Relaxed structures from a DFT study of these cases:
- a 2-atom Mn cluster on bare monoclinic HfO2(-111)
- a single Mn adatom on bare monoclinic HfO2(-111)
- a 3-atom Mn cluster on bare monoclinic HfO2(-111)
- a 4-atom Mn cluster on bare monoclinic HfO2(-111)
- a 5-atom Mn cluster on bare monoclinic HfO2(-111)
- a 6-atom Mn cluster on bare monoclinic HfO2(-111)

They can include metastable forms and reference structures, such as a clean host or a free molecule. Learned potentials proposed many of the starting structures, and made any amorphous part.

A slab (Hf36Mn2O72), relaxed in r2SCAN+rVV10 with the first 36 atoms held:
110
Lattice="11.8704 0 0 -4.9449 11.0328 0 0 0 27.3" pbc="T T F"
O 7.924 3.174 2
O 2.319 6.852 2
O -3.286 10.529 2
O 10.59 0.416 2.448
O 4.985 4.093 2.448
O -0.62 7.771 2.448
O 4.385 0.5 2.553
O -1.22 4.177 2.553
O 5.045 7.855 2.553
O 8.164 0.628 2.949
Hf 9.442 2.306 2.904
O 2.559 4.306 2.949
Hf 3.837 5.984 2.904
O -3.046 7.983 2.949
Hf -1.768 9.662 2.904
O 1.771 1.988 3.136
O 8.036 5.665 3.136
O 2.431 9.343 3.136
Hf 3.79 2.556 3.16
Hf -1.815 6.234 3.16
Hf 4.451 9.911 3.16
Hf 6.25 0.095 3.445
Hf 0.579 0.316 3.425
Hf 0.645 3.772 3.445
Hf 6.844 3.994 3.425
Hf 6.91 7.45 3.445
Hf 1.239 7.671 3.425
O 5.826 2.098 3.943
O 0.221 5.776 3.943
O 6.486 9.454 3.943
O -0.571 2.208 4.154
O 5.695 5.886 4.154
O 0.09 9.564 4.154
O 8.513 3.06 4.492
O 2.908 6.738 4.492
O -2.697 10.416 4.492
O 3.73 2.907 5.124
O -1.864 6.569 5.132
O 4.398 10.265 5.133
O 6.637 0.16 5.495
O 1.036 3.862 5.501
O 7.3 7.532 5.496
O 0.228 0.267 5.736
O 6.497 3.954 5.724
O 0.891 7.62 5.734
Hf -0.113 5.692 6.035
Hf 6.14 9.384 6.03
Hf 5.486 2.032 6.051
O 4.218 0.423 6.201
O -1.395 4.109 6.194
O 4.87 7.791 6.174
Hf -0.279 2.25 6.274
Hf 5.973 5.921 6.271
Hf 0.38 9.596 6.27
Hf 8.53 3.511 6.494
Hf 2.932 7.228 6.496
Hf -2.67 10.897 6.492
O 9.658 1.672 6.595
O 4.042 5.369 6.597
O -1.57 9.024 6.564
Hf -2.829 7.442 6.727
Hf 8.362 0.092 6.752
Hf 2.794 3.75 6.759
O 8.031 5.507 7.049
O 1.766 1.839 7.051
O 2.421 9.203 7.064
O 7.225 1.918 7.243
O 1.621 5.609 7.289
O -3.997 9.267 7.276
O 4.503 2.884 7.622
O -1.081 6.565 7.65
O 5.171 10.222 7.653
O -0.228 2.773 8.275
O 6.042 6.473 8.279
O 0.383 10.029 8.293
O 8.854 3.6 8.643
O 3.239 7.269 8.617
O -2.388 10.898 8.597
O -3.171 7.356 8.826
O 8.032 0.015 8.856
O 2.433 3.697 8.873
Hf 7.734 5.437 9.24
Hf 1.404 1.778 9.334
Hf 2.005 5.71 9.339
Hf -3.609 9.346 9.323
Hf 7.694 2.01 9.407
O 6.46 3.828 9.449
Hf 2.069 9.176 9.372
O 0.228 0.1 9.601
Hf -1.131 6.912 9.618
Hf 5.142 10.58 9.615
Hf 4.405 3.195 9.689
O 0.891 7.503 9.673
O 5.656 1.451 9.772
Hf 5.047 7.164 9.844
Hf -0.586 10.807 9.838
Hf -1.154 3.485 9.877
O 0.101 5.182 9.862
O 6.384 8.797 9.912
O 9.629 1.571 10.12
O -1.74 8.957 10.23
O 3.233 1.609 10.333
O -2.339 5.388 10.321
O 3.847 5.372 10.267
O 3.934 9.035 10.329
O 0.359 2.608 10.773
O 6.537 6.117 10.813
O 0.998 10.065 10.811
Mn 6.04 4.332 11.658
Mn 6.302 1.668 11.81

A slab (Hf36Mn2O72), relaxed in r2SCAN+rVV10 with the first 36 atoms held:
110
Lattice="11.8704 0 0 -4.9449 11.0328 0 0 0 27.3" pbc="T T F"
O 7.924 3.174 2
O 2.319 6.852 2
O -3.286 10.529 2
O 10.59 0.416 2.448
O 4.985 4.093 2.448
O -0.62 7.771 2.448
O 4.385 0.5 2.553
O -1.22 4.177 2.553
O 5.045 7.855 2.553
O 8.164 0.628 2.949
Hf 9.442 2.306 2.904
O 2.559 4.306 2.949
Hf 3.837 5.984 2.904
O -3.046 7.983 2.949
Hf -1.768 9.662 2.904
O 1.771 1.988 3.136
O 8.036 5.665 3.136
O 2.431 9.343 3.136
Hf 3.79 2.556 3.16
Hf -1.815 6.234 3.16
Hf 4.451 9.911 3.16
Hf 6.25 0.095 3.445
Hf 0.579 0.316 3.425
Hf 0.645 3.772 3.445
Hf 6.844 3.994 3.425
Hf 6.91 7.45 3.445
Hf 1.239 7.671 3.425
O 5.826 2.098 3.943
O 0.221 5.776 3.943
O 6.486 9.454 3.943
O -0.571 2.208 4.154
O 5.695 5.886 4.154
O 0.09 9.564 4.154
O 8.513 3.06 4.492
O 2.908 6.738 4.492
O -2.697 10.416 4.492
O 3.748 2.906 5.126
O -1.871 6.583 5.14
O 4.395 10.27 5.116
O 6.636 0.188 5.496
O 1.032 3.864 5.495
O 7.301 7.515 5.497
O 0.213 0.266 5.728
O 6.505 3.954 5.735
O 0.887 7.624 5.733
Hf 5.486 2.025 6.03
Hf -0.128 5.714 6.031
Hf 6.158 9.373 6.035
O 4.218 0.431 6.194
O -1.39 4.106 6.178
O 4.871 7.779 6.157
Hf -0.289 2.239 6.268
Hf 5.985 5.926 6.273
Hf 0.373 9.605 6.284
Hf 8.548 3.553 6.504
Hf 2.937 7.23 6.494
Hf -2.68 10.857 6.49
O 9.656 1.672 6.614
O 4.043 5.358 6.589
O -1.55 9.02 6.579
Hf 8.368 0.079 6.721
Hf 2.772 3.777 6.719
Hf -2.848 7.459 6.778
O 1.776 1.827 7.001
O 2.406 9.203 7.048
O 8.037 5.524 7.084
O -3.977 9.275 7.231
O 7.227 1.944 7.279
O 1.613 5.609 7.274
O 4.519 2.89 7.634
O 5.081 10.153 7.604
O -1.088 6.546 7.668
O -0.205 2.806 8.286
O 6.024 6.457 8.275
O 0.394 10.086 8.308
O 8.89 3.565 8.632
O 3.229 7.253 8.612
O -2.307 10.934 8.624
O 8.028 0.034 8.83
O 2.441 3.686 8.801
O -3.142 7.433 8.887
O 0.107 0.173 9.166
Hf 1.468 1.715 9.187
Hf 7.633 2.035 9.321
Hf 2.019 5.68 9.32
Hf 2.068 9.143 9.342
Hf 7.699 5.514 9.355
Hf -3.623 9.46 9.466
Hf 4.486 3.296 9.591
O 6.514 3.834 9.595
Hf -1.113 6.88 9.636
O 0.894 7.458 9.634
Hf 5.102 10.602 9.552
O 5.701 1.525 9.839
O 6.331 8.895 9.832
Hf -1.144 3.435 9.888
O 0.14 5.114 9.931
Hf 5.083 7.202 9.858
Hf -0.485 10.894 9.913
O 9.508 1.617 10.23
O 3.885 5.295 10.21
O -2.308 5.338 10.328
O 3.912 9.048 10.31
O 3.276 1.817 10.399
O -1.633 8.89 10.366
O 0.432 2.426 10.829
O 6.601 6.325 10.769
O 1.02 9.989 10.787
Mn 1.772 1.189 11.884
Mn -2.531 9.612 12.1

A slab (Hf36Mn2O72), relaxed in PBEsol with the first 36 atoms held:
110
Lattice="11.8704 0 0 -4.9449 11.0328 0 0 0 27.3" pbc="T T F"
O 7.924 3.174 2
O 2.319 6.852 2
O -3.286 10.529 2
O 10.59 0.416 2.448
O 4.985 4.093 2.448
O -0.62 7.771 2.448
O 4.385 0.5 2.553
O -1.22 4.177 2.553
O 5.045 7.855 2.553
O 8.164 0.628 2.949
Hf 9.442 2.306 2.904
O 2.559 4.306 2.949
Hf 3.837 5.984 2.904
O -3.046 7.983 2.949
Hf -1.768 9.662 2.904
O 1.771 1.988 3.136
O 8.036 5.665 3.136
O 2.431 9.343 3.136
Hf 3.79 2.556 3.16
Hf -1.815 6.234 3.16
Hf 4.451 9.911 3.16
Hf 6.25 0.095 3.445
Hf 0.579 0.316 3.425
Hf 0.645 3.772 3.445
Hf 6.844 3.994 3.425
Hf 6.91 7.45 3.445
Hf 1.239 7.671 3.425
O 5.826 2.098 3.943
O 0.221 5.776 3.943
O 6.486 9.454 3.943
O -0.571 2.208 4.154
O 5.695 5.886 4.154
O 0.09 9.564 4.154
O 8.513 3.06 4.492
O 2.908 6.738 4.492
O -2.697 10.416 4.492
O 3.739 2.886 5.134
O -1.87 6.574 5.132
O 4.383 10.25 5.12
O 6.636 0.188 5.498
O 1.031 3.855 5.495
O 7.291 7.505 5.496
O 0.23 0.276 5.718
O 6.501 3.944 5.728
O 0.888 7.616 5.732
Hf 5.488 2.012 6.029
Hf -0.127 5.698 6.026
Hf 6.14 9.385 6.043
O 4.211 0.43 6.199
O -1.397 4.108 6.18
O 4.88 7.772 6.235
Hf -0.292 2.244 6.27
Hf 5.985 5.915 6.276
Hf 0.386 9.604 6.27
Hf 8.532 3.545 6.497
O 4.025 5.347 6.546
Hf 2.924 7.21 6.489
Hf -2.684 10.865 6.491
O 9.642 1.699 6.593
O -1.547 9.024 6.585
Hf 2.776 3.765 6.733
Hf -2.84 7.449 6.746
Hf 8.392 0.079 6.758
O 1.759 1.831 7.041
O 2.418 9.191 7.047
O 8.018 5.522 7.086
O -3.97 9.268 7.218
O 7.224 1.935 7.289
O 1.605 5.579 7.281
O 4.533 2.905 7.649
O -1.088 6.543 7.649
O 5.149 10.264 7.589
O -0.229 2.789 8.288
O 5.952 6.248 8.32
O 0.427 10.114 8.275
O 8.829 3.6 8.632
O 3.19 7.215 8.597
O -2.348 10.956 8.636
O 2.432 3.664 8.83
O -3.178 7.356 8.834
O 8.03 0.01 8.866
Hf 1.471 1.739 9.231
O 0.181 0.118 9.34
Hf 7.607 2.032 9.343
Hf 1.978 5.651 9.332
Hf 2.049 9.126 9.331
Hf 7.685 5.489 9.368
Hf -3.542 9.357 9.379
O 6.264 8.768 9.548
Hf 4.475 3.225 9.618
Hf -1.135 6.889 9.614
O 0.876 7.436 9.612
Hf 5.073 10.529 9.648
O 5.698 1.5 9.845
O 6.505 3.837 9.768
Hf 4.971 7.128 9.807
Hf -1.211 3.428 9.871
O 0.116 5.087 9.945
Hf -0.508 10.829 9.87
O -1.596 8.915 10.109
O 3.854 5.276 10.233
O 3.27 1.704 10.319
O 9.429 1.675 10.257
O -2.338 5.351 10.333
O 3.895 8.952 10.322
O 0.251 2.307 10.81
O 6.653 6.559 10.842
O 1.007 9.953 10.769
Mn -0.014 0.34 11.526
Mn 6.943 8.57 11.546

A slab (Hf36Mn2O72), relaxed in rev-vdW-DF2 with the first 36 atoms held:
110
Lattice="11.8704 0 0 -4.9449 11.0328 0 0 0 27.3" pbc="T T F"
O 7.924 3.174 2
O 2.319 6.852 2
O -3.286 10.529 2
O 10.59 0.416 2.448
O 4.985 4.093 2.448
O -0.62 7.771 2.448
O 4.385 0.5 2.553
O -1.22 4.177 2.553
O 5.045 7.855 2.553
O 8.164 0.628 2.949
Hf 9.442 2.306 2.904
O 2.559 4.306 2.949
Hf 3.837 5.984 2.904
O -3.046 7.983 2.949
Hf -1.768 9.662 2.904
O 1.771 1.988 3.136
O 8.036 5.665 3.136
O 2.431 9.343 3.136
Hf 3.79 2.556 3.16
Hf -1.815 6.234 3.16
Hf 4.451 9.911 3.16
Hf 6.25 0.095 3.445
Hf 0.579 0.316 3.425
Hf 0.645 3.772 3.445
Hf 6.844 3.994 3.425
Hf 6.91 7.45 3.445
Hf 1.239 7.671 3.425
O 5.826 2.098 3.943
O 0.221 5.776 3.943
O 6.486 9.454 3.943
O -0.571 2.208 4.154
O 5.695 5.886 4.154
O 0.09 9.564 4.154
O 8.513 3.06 4.492
O 2.908 6.738 4.492
O -2.697 10.416 4.492
O 3.734 2.886 5.149
O -1.873 6.576 5.147
O 4.38 10.252 5.136
O 6.64 0.19 5.512
O 1.037 3.856 5.51
O 7.296 7.508 5.51
O 0.227 0.274 5.739
O 6.496 3.94 5.748
O 0.885 7.615 5.754
Hf -0.126 5.701 6.048
Hf 5.489 2.014 6.051
Hf 6.139 9.388 6.066
O 4.208 0.43 6.224
O -1.399 4.109 6.199
Hf -0.292 2.245 6.294
Hf 5.984 5.915 6.3
O 4.879 7.771 6.256
Hf 0.386 9.606 6.296
Hf 8.53 3.54 6.518
Hf 2.923 7.206 6.511
Hf -2.686 10.859 6.514
O 9.64 1.694 6.614
O 4.023 5.341 6.564
O -1.549 9.018 6.606
Hf 8.391 0.071 6.788
Hf 2.773 3.754 6.763
Hf -2.843 7.438 6.774
O 1.757 1.827 7.075
O 8.018 5.519 7.111
O 2.42 9.189 7.078
O 7.216 1.929 7.329
O 1.598 5.574 7.32
O -3.979 9.26 7.26
O 5.154 10.258 7.633
O 4.535 2.895 7.694
O -1.087 6.531 7.693
O -0.242 2.777 8.333
O 0.417 10.103 8.32
O 5.946 6.237 8.362
O 3.202 7.212 8.632
O 8.826 3.599 8.669
O -2.349 10.947 8.673
O 8.031 0.005 8.913
O 2.429 3.659 8.877
O -3.181 7.348 8.88
Hf 1.459 1.736 9.288
O 0.182 0.111 9.416
Hf 7.599 2.027 9.395
Hf 7.683 5.479 9.422
Hf 1.978 5.648 9.383
Hf 2.049 9.126 9.389
Hf -3.556 9.347 9.433
O 6.259 8.76 9.613
Hf 4.466 3.219 9.68
Hf -1.138 6.882 9.671
O 0.875 7.437 9.666
Hf 5.071 10.524 9.716
O 6.497 3.83 9.834
O 5.69 1.488 9.896
Hf -1.218 3.425 9.937
Hf 4.972 7.122 9.869
Hf -0.519 10.819 9.933
O 0.115 5.084 10.005
O -1.608 8.91 10.188
O 9.414 1.676 10.332
O 3.845 5.273 10.311
O 3.254 1.693 10.396
O -2.346 5.342 10.414
O 3.886 8.948 10.404
O 1.008 9.948 10.839
O 0.248 2.313 10.88
O 6.659 6.539 10.91
Mn -0.036 0.33 11.665
Mn 7 8.538 11.681

A slab (Hf36Mn3O72, net moment 5 μB), relaxed in r2SCAN+rVV10 with the first 36 atoms held:
111
Lattice="11.8704 0 0 -4.9449 11.0328 0 0 0 27.3" pbc="T T F"
O 7.924 3.174 2
O 2.319 6.852 2
O -3.286 10.529 2
O 10.59 0.416 2.448
O 4.985 4.093 2.448
O -0.62 7.771 2.448
O 4.385 0.5 2.553
O -1.22 4.177 2.553
O 5.045 7.855 2.553
O 8.164 0.628 2.949
Hf 9.442 2.306 2.904
O 2.559 4.306 2.949
Hf 3.837 5.984 2.904
O -3.046 7.983 2.949
Hf -1.768 9.662 2.904
O 1.771 1.988 3.136
O 8.036 5.665 3.136
O 2.431 9.343 3.136
Hf 3.79 2.556 3.16
Hf -1.815 6.234 3.16
Hf 4.451 9.911 3.16
Hf 6.25 0.095 3.445
Hf 0.579 0.316 3.425
Hf 0.645 3.772 3.445
Hf 6.844 3.994 3.425
Hf 6.91 7.45 3.445
Hf 1.239 7.671 3.425
O 5.826 2.098 3.943
O 0.221 5.776 3.943
O 6.486 9.454 3.943
O -0.571 2.208 4.154
O 5.695 5.886 4.154
O 0.09 9.564 4.154
O 8.513 3.06 4.492
O 2.908 6.738 4.492
O -2.697 10.416 4.492
O 3.746 2.895 5.127
O -1.867 6.576 5.13
O 4.383 10.251 5.142
O 6.644 0.164 5.506
O 1.035 3.86 5.495
O 7.293 7.542 5.5
O 0.227 0.268 5.735
O 6.486 3.94 5.74
O 0.893 7.623 5.73
Hf 5.513 2.014 6.042
Hf -0.125 5.697 6.029
Hf 6.122 9.396 6.045
O 4.218 0.424 6.195
O -1.392 4.111 6.2
O 4.87 7.782 6.202
Hf -0.295 2.254 6.293
Hf 5.988 5.919 6.278
Hf 0.373 9.598 6.265
Hf 8.525 3.526 6.509
Hf 2.936 7.206 6.488
Hf -2.674 10.885 6.47
O 9.645 1.68 6.565
O 4.041 5.345 6.584
O -1.572 9.03 6.574
Hf 2.776 3.753 6.722
Hf -2.847 7.434 6.737
Hf 8.386 0.103 6.797
O 1.781 1.833 7.024
O 8.03 5.523 7.034
O 2.411 9.183 7.079
O 7.234 1.92 7.28
O 1.611 5.594 7.274
O -3.997 9.288 7.284
O 4.494 2.833 7.644
O -1.08 6.579 7.637
O 5.18 10.251 7.67
O -0.22 2.719 8.292
O 6.015 6.399 8.282
O 0.379 10.063 8.295
O 8.87 3.626 8.626
O 3.204 7.233 8.606
O -2.418 10.934 8.599
O 2.436 3.676 8.822
O -3.173 7.373 8.828
O 3.052 11.013 8.885
Hf 1.429 1.781 9.24
Hf 7.688 5.449 9.348
Hf 1.996 5.67 9.321
Hf 2.107 9.091 9.275
Hf -3.618 9.353 9.334
Hf 7.673 2.06 9.458
O 6.439 3.8 9.466
Hf 4.472 3.228 9.599
Hf -1.129 6.934 9.598
O 0.888 7.489 9.655
Hf 5.099 10.5 9.713
O 9.756 1.525 9.847
O 0.101 5.17 9.845
O 6.354 8.791 9.8
Hf -0.601 10.83 9.819
O 0.294 0.107 9.871
Hf -1.263 3.557 9.906
Hf 5.079 7.105 9.879
O 5.701 1.451 9.962
O 3.869 5.258 10.21
O -1.732 9.004 10.219
O 3.26 1.656 10.283
O -2.31 5.448 10.304
O 3.88 8.936 10.333
O 0.428 2.633 10.793
O 6.587 6.235 10.782
O 0.983 9.98 10.826
Mn 6.855 0.426 11.737
Mn -0.252 1.163 11.895
Mn 9.128 1.712 11.937

A slab (Hf36Mn3O72, net moment 5 μB), relaxed in r2SCAN+rVV10 with the first 36 atoms held:
111
Lattice="11.8704 0 0 -4.9449 11.0328 0 0 0 27.3" pbc="T T F"
O 7.924 3.174 2
O 2.319 6.852 2
O -3.286 10.529 2
O 10.59 0.416 2.448
O 4.985 4.093 2.448
O -0.62 7.771 2.448
O 4.385 0.5 2.553
O -1.22 4.177 2.553
O 5.045 7.855 2.553
O 8.164 0.628 2.949
Hf 9.442 2.306 2.904
O 2.559 4.306 2.949
Hf 3.837 5.984 2.904
O -3.046 7.983 2.949
Hf -1.768 9.662 2.904
O 1.771 1.988 3.136
O 8.036 5.665 3.136
O 2.431 9.343 3.136
Hf 3.79 2.556 3.16
Hf -1.815 6.234 3.16
Hf 4.451 9.911 3.16
Hf 6.25 0.095 3.445
Hf 0.579 0.316 3.425
Hf 0.645 3.772 3.445
Hf 6.844 3.994 3.425
Hf 6.91 7.45 3.445
Hf 1.239 7.671 3.425
O 5.826 2.098 3.943
O 0.221 5.776 3.943
O 6.486 9.454 3.943
O -0.571 2.208 4.154
O 5.695 5.886 4.154
O 0.09 9.564 4.154
O 8.513 3.06 4.492
O 2.908 6.738 4.492
O -2.697 10.416 4.492
O 3.725 2.896 5.139
O -1.866 6.567 5.124
O 4.392 10.242 5.133
O 6.634 0.183 5.504
O 1.035 3.84 5.503
O 7.297 7.537 5.496
O 0.227 0.262 5.726
O 6.495 3.943 5.738
O 0.882 7.62 5.737
Hf 5.463 2.042 6.048
Hf -0.091 5.692 6.041
Hf 6.137 9.373 6.031
O 4.214 0.425 6.209
O -1.384 4.1 6.217
O 4.873 7.786 6.218
Hf -0.294 2.239 6.257
Hf 5.975 5.93 6.292
Hf 0.383 9.595 6.279
Hf 8.537 3.522 6.479
Hf 2.917 7.193 6.518
Hf -2.665 10.878 6.477
O 9.63 1.667 6.552
O 4.048 5.356 6.563
O -1.568 9.028 6.569
Hf 8.361 0.075 6.743
Hf -2.829 7.433 6.719
Hf 2.783 3.788 6.791
O 1.75 1.828 7.046
O 8.05 5.505 7.032
O 2.421 9.192 7.05
O 7.213 1.929 7.297
O 1.634 5.598 7.266
O -3.989 9.276 7.276
O -1.108 6.555 7.617
O 5.185 10.261 7.64
O 4.514 2.892 7.667
O -0.307 2.627 8.3
O 6.054 6.398 8.291
O 0.391 10.042 8.298
O 8.813 3.563 8.614
O -2.393 10.936 8.609
O 3.227 7.272 8.651
O 8.027 0.007 8.834
O -3.169 7.348 8.822
O 2.39 3.646 8.871
Hf 1.429 1.704 9.204
Hf 7.707 5.443 9.247
Hf 7.598 1.99 9.348
Hf 2.078 9.103 9.35
Hf -3.609 9.345 9.324
Hf 2.019 5.694 9.499
O 0.829 7.464 9.548
Hf -1.141 6.879 9.582
Hf 5.128 10.602 9.605
O 0.226 0.113 9.665
Hf 4.45 3.165 9.716
O 0.042 5.114 9.733
O 5.666 1.433 9.806
Hf -1.212 3.476 9.847
O 6.557 3.776 9.845
O 4.155 5.208 9.847
O 6.367 8.83 9.838
Hf 5.011 7.218 9.887
Hf -0.521 10.768 9.897
O 9.476 1.616 10.234
O -1.75 8.953 10.216
O -2.353 5.329 10.314
O 3.951 9.1 10.299
O 3.143 1.643 10.42
O 0.389 2.616 10.804
O 6.688 6.297 10.791
O 0.983 9.911 10.79
Mn 1.979 3.289 11.767
Mn 3.55 5.344 11.945
Mn 6.059 4.863 11.967

A slab (Hf36Mn3O72, net moment 5 μB), relaxed in r2SCAN+rVV10 with the first 36 atoms held:
111
Lattice="11.8704 0 0 -4.9449 11.0328 0 0 0 27.3" pbc="T T F"
O 7.924 3.174 2
O 2.319 6.852 2
O -3.286 10.529 2
O 10.59 0.416 2.448
O 4.985 4.093 2.448
O -0.62 7.771 2.448
O 4.385 0.5 2.553
O -1.22 4.177 2.553
O 5.045 7.855 2.553
O 8.164 0.628 2.949
Hf 9.442 2.306 2.904
O 2.559 4.306 2.949
Hf 3.837 5.984 2.904
O -3.046 7.983 2.949
Hf -1.768 9.662 2.904
O 1.771 1.988 3.136
O 8.036 5.665 3.136
O 2.431 9.343 3.136
Hf 3.79 2.556 3.16
Hf -1.815 6.234 3.16
Hf 4.451 9.911 3.16
Hf 6.25 0.095 3.445
Hf 0.579 0.316 3.425
Hf 0.645 3.772 3.445
Hf 6.844 3.994 3.425
Hf 6.91 7.45 3.445
Hf 1.239 7.671 3.425
O 5.826 2.098 3.943
O 0.221 5.776 3.943
O 6.486 9.454 3.943
O -0.571 2.208 4.154
O 5.695 5.886 4.154
O 0.09 9.564 4.154
O 8.513 3.06 4.492
O 2.908 6.738 4.492
O -2.697 10.416 4.492
O 3.734 2.891 5.132
O -1.879 6.575 5.141
O 4.401 10.245 5.123
O 6.637 0.181 5.495
O 1.029 3.861 5.504
O 7.301 7.516 5.504
O 0.223 0.265 5.737
O 6.495 3.943 5.727
O 0.891 7.622 5.737
Hf 5.477 2.018 6.031
Hf -0.143 5.721 6.05
Hf 6.176 9.369 6.041
O 4.213 0.432 6.216
O -1.391 4.104 6.205
O 4.882 7.778 6.215
Hf -0.276 2.24 6.278
Hf 5.974 5.917 6.261
Hf 0.369 9.607 6.289
Hf 8.545 3.525 6.477
Hf 2.933 7.201 6.476
Hf -2.688 10.871 6.518
O 9.643 1.672 6.571
O 4.026 5.347 6.556
O -1.556 9.034 6.566
Hf 8.381 0.079 6.716
Hf 2.757 3.753 6.742
Hf -2.822 7.465 6.795
O 1.764 1.837 7.048
O 2.443 9.183 7.033
O 8.019 5.505 7.058
O 7.219 1.919 7.272
O 1.61 5.61 7.294
O -3.971 9.274 7.266
O 4.526 2.904 7.64
O 5.157 10.229 7.619
O -1.088 6.573 7.67
O -0.263 2.697 8.291
O 5.967 6.316 8.301
O 0.445 10.076 8.29
O 8.812 3.568 8.601
O 3.205 7.248 8.612
O -2.374 10.952 8.648
O 2.425 3.687 8.832
O 3.096 11.028 8.819
O -3.214 7.325 8.88
Hf 7.706 5.383 9.222
Hf 2.102 9.126 9.246
Hf 7.602 1.99 9.321
Hf 1.996 5.669 9.346
Hf 1.418 1.756 9.351
O 0.17 0.113 9.532
Hf -3.586 9.38 9.502
Hf 4.471 3.251 9.603
Hf 5.125 10.565 9.582
O 6.494 3.794 9.669
Hf -1.16 6.829 9.722
O 6.309 8.796 9.747
O 5.706 1.478 9.836
O 0.075 5.113 9.804
Hf 5.045 7.158 9.837
Hf -1.185 3.417 9.89
O 0.96 7.456 9.864
O -1.451 8.883 9.864
Hf -0.593 10.902 9.883
O 9.462 1.597 10.215
O 3.874 5.3 10.232
O 3.294 1.751 10.299
O 3.913 9.013 10.308
O 9.445 5.284 10.377
O 0.326 2.566 10.787
O 6.642 6.3 10.815
O 1.082 9.979 10.79
Mn 8.094 7.149 11.823
Mn 0.463 8.503 11.926
Mn -2.033 9.036 11.934

A slab (Hf36Mn3O72, net moment 5 μB), relaxed in r2SCAN+rVV10 with the first 36 atoms held:
111
Lattice="11.8704 0 0 -4.9449 11.0328 0 0 0 27.3" pbc="T T F"
O 7.924 3.174 2
O 2.319 6.852 2
O -3.286 10.529 2
O 10.59 0.416 2.448
O 4.985 4.093 2.448
O -0.62 7.771 2.448
O 4.385 0.5 2.553
O -1.22 4.177 2.553
O 5.045 7.855 2.553
O 8.164 0.628 2.949
Hf 9.442 2.306 2.904
O 2.559 4.306 2.949
Hf 3.837 5.984 2.904
O -3.046 7.983 2.949
Hf -1.768 9.662 2.904
O 1.771 1.988 3.136
O 8.036 5.665 3.136
O 2.431 9.343 3.136
Hf 3.79 2.556 3.16
Hf -1.815 6.234 3.16
Hf 4.451 9.911 3.16
Hf 6.25 0.095 3.445
Hf 0.579 0.316 3.425
Hf 0.645 3.772 3.445
Hf 6.844 3.994 3.425
Hf 6.91 7.45 3.445
Hf 1.239 7.671 3.425
O 5.826 2.098 3.943
O 0.221 5.776 3.943
O 6.486 9.454 3.943
O -0.571 2.208 4.154
O 5.695 5.886 4.154
O 0.09 9.564 4.154
O 8.513 3.06 4.492
O 2.908 6.738 4.492
O -2.697 10.416 4.492
O 3.727 2.897 5.14
O -1.864 6.569 5.123
O 4.396 10.248 5.132
O 6.635 0.183 5.504
O 1.034 3.839 5.503
O 7.298 7.537 5.495
O 0.23 0.264 5.727
O 6.497 3.945 5.738
O 0.883 7.621 5.736
Hf 5.464 2.043 6.05
Hf -0.09 5.692 6.041
Hf 6.138 9.373 6.031
O 4.215 0.426 6.199
O -1.383 4.1 6.211
O 4.874 7.787 6.216
Hf -0.292 2.239 6.258
Hf 5.975 5.931 6.29
Hf 0.384 9.595 6.278
Hf 8.54 3.523 6.478
Hf 2.918 7.194 6.518
Hf -2.663 10.879 6.477
O 9.632 1.667 6.557
O 4.051 5.356 6.57
O -1.566 9.027 6.574
Hf 8.362 0.075 6.742
Hf -2.828 7.433 6.718
Hf 2.784 3.79 6.791
O 8.05 5.504 7.035
O 2.423 9.19 7.049
O 1.753 1.827 7.052
O 7.216 1.931 7.294
O 1.636 5.598 7.262
O -3.988 9.277 7.274
O -1.108 6.55 7.619
O 5.183 10.254 7.642
O 4.514 2.891 7.667
O -0.297 2.642 8.298
O 6.054 6.405 8.288
O 0.397 10.053 8.293
O 8.814 3.568 8.614
O 3.231 7.275 8.648
O -2.391 10.932 8.606
O 8.029 0.009 8.833
O -3.166 7.352 8.82
O 2.39 3.649 8.873
Hf 1.436 1.705 9.209
Hf 7.71 5.447 9.247
Hf 7.602 1.992 9.347
Hf 2.081 9.108 9.35
Hf -3.607 9.346 9.321
Hf 2.019 5.699 9.502
O 0.831 7.468 9.528
Hf -1.139 6.887 9.582
Hf 5.13 10.607 9.604
O 0.227 0.116 9.654
Hf 4.452 3.162 9.718
O 0.045 5.12 9.747
O 5.673 1.437 9.811
Hf -1.211 3.479 9.843
O 6.565 3.777 9.849
O 6.371 8.836 9.846
O 4.162 5.209 9.855
Hf 5.014 7.225 9.884
Hf -0.519 10.769 9.893
O 9.48 1.62 10.235
O -1.748 8.955 10.219
O -2.35 5.336 10.307
O 3.955 9.105 10.298
O 3.159 1.632 10.403
O 0.388 2.618 10.808
O 6.689 6.299 10.791
O 0.986 9.914 10.788
Mn 1.944 3.345 11.78
Mn 3.576 5.338 11.924
Mn 6.084 4.839 11.955
